Relaxed structures from a DFT study of the recoil ejection of F from the surface of initially bare TiN(100), then modified (N replaced by 3 F: 1.4 per nm²)

They can include metastable forms, forms that only their symmetry keeps from distorting, and reference structures, such as a clean host or a free molecule. Many lattices were held, and may come from another functional. Learned potentials proposed many of the starting structures, and made any amorphous part.

A slab (3 F, 31 N and 32 Ti atoms), relaxed in r2SCAN with the first 32 atoms held:
66
Lattice="8.4487 0 0 0 8.4487 0 0 0 22.3" pbc="T T F"
N 0 0 2
Ti 2.112 0 2
N 4.224 0 2
Ti 6.337 0 2
Ti 0 2.112 2
N 2.112 2.112 2
Ti 4.224 2.112 2
N 6.337 2.112 2
N 0 4.224 2
Ti 2.112 4.224 2
N 4.224 4.224 2
Ti 6.337 4.224 2
Ti 0 6.337 2
N 2.112 6.337 2
Ti 4.224 6.337 2
N 6.337 6.337 2
Ti 0 0 4.112
N 2.112 0 4.112
Ti 4.224 0 4.112
N 6.337 0 4.112
N 0 2.112 4.112
Ti 2.112 2.112 4.112
N 4.224 2.112 4.112
Ti 6.337 2.112 4.112
Ti 0 4.224 4.112
N 2.112 4.224 4.112
Ti 4.224 4.224 4.112
N 6.337 4.224 4.112
N 0 6.337 4.112
Ti 2.112 6.337 4.112
N 4.224 6.337 4.112
Ti 6.337 6.337 4.112
Ti 0 6.337 6.084
N 4.224 0.01 6.262
Ti 0 2.112 6.284
N 2.12 2.112 6.253
Ti 4.224 2.112 6.254
N 6.329 2.112 6.253
N 0 4.245 6.328
Ti 2.061 4.246 6.275
N 4.224 4.215 6.262
Ti 6.388 4.246 6.275
N 2.091 6.337 6.286
Ti 4.224 6.337 6.34
N 6.358 6.337 6.287
N 0 8.428 6.328
Ti 2.061 8.427 6.275
Ti 6.388 8.427 6.275
Ti 4.224 0.029 8.273
Ti 2.138 2.112 8.279
Ti 6.311 2.112 8.279
Ti 4.224 4.195 8.273
F 0 6.337 8.338
Ti 2.298 6.337 8.314
Ti 6.151 6.337 8.314
N 4.224 2.112 8.416
N 2.111 4.242 8.4
N 6.338 4.242 8.399
N 2.111 8.431 8.4
N 6.338 8.431 8.399
N 0 2.112 8.487
N 4.224 6.337 8.522
Ti 0 0.179 8.563
Ti 0 4.045 8.563
F 8.447 4.461 10.349
F 8.446 8.213 10.349
